Relaxed crystal structures

Fe10Si3Te3 (P21/m), relaxed in r2SCAN:
{"group": "P2_1/m", "cell": {"a": 12.023, "b": 4.009, "c": 12.45, "beta": 115.63}, "sites": [["Fe", "2e", 0.0087, 0.25, 0.2508], ["Fe", "2e", 0.0779, 0.25, 0.6575], ["Fe", "2e", 0.0952, 0.25, 0.8629], ["Fe", "2e", 0.2193, 0.25, 0.2715], ["Fe", "2e", 0.2476, 0.25, 0.4723], ["Fe", "2e", 0.6184, 0.25, 0.4497], ["Fe", "2e", 0.6512, 0.25, 0.6601], ["Fe", "2e", 0.8236, 0.25, 0.422], ["Fe", "2e", 0.8685, 0.25, 0.6406], ["Fe", "2e", 0.883, 0.25, 0.8547], ["Si", "2e", 0.0046, 0.25, 0.0649], ["Si", "2e", 0.0456, 0.25, 0.4552], ["Si", "2e", 0.425, 0.25, 0.4494], ["Te", "2e", 0.2665, 0.25, 0.0932], ["Te", "2e", 0.4323, 0.25, 0.7024], ["Te", "2e", 0.7686, 0.25, 0.1896]]}

Mn8Si3Sb3 (Fmm2), relaxed in r2SCAN:
{"group": "Fmm2", "cell": {"a": 4.753, "b": 13.802, "c": 14.177}, "sites": [["Mn", "8c", 0, 0.1906, 0.895], ["Mn", "8c", 0, 0.0996, 0.6873], ["Mn", "8c", 0, 0.3217, 0.6073], ["Mn", "8c", 0, 0.397, 0.8089], ["Si", "8b", 0.25, 0.25, 0.7485], ["Si", "4a", 0, 0, 0.1633], ["Sb", "4a", 0, 0, 0.8536], ["Sb", "8c", 0, 0.3549, 0.0015]]}

Fe6Co6Si5Te3 (P-6), relaxed in r2SCAN:
{"group": "P-6", "cell": {"a": 9.473, "c": 3.765}, "sites": [["Fe", "3j", 0.4745, 0.5196, 0], ["Fe", "3k", 0.6684, 0.5875, 0.5], ["Co", "3k", 0.2493, 0.4777, 0.5], ["Co", "3j", 0.7742, 0.5167, 0], ["Si", "1c", "1/3", "2/3", 0], ["Si", "1f", "2/3", "1/3", 0.5], ["Si", "3k", 0.9481, 0.6049, 0.5], ["Te", "3j", 0.0673, 0.2565, 0]]}

MnSiAsSe (I4/m), relaxed in r2SCAN:
{"group": "I4/m", "cell": {"a": 15.106, "c": 3.64}, "sites": [["Mn", "8h", 0.1965, 0.4455, 0], ["Si", "8h", 0.2673, 0.2042, 0], ["As", "8h", 0.4004, 0.1265, 0], ["Se", "8h", 0.1846, 0.0755, 0]]}
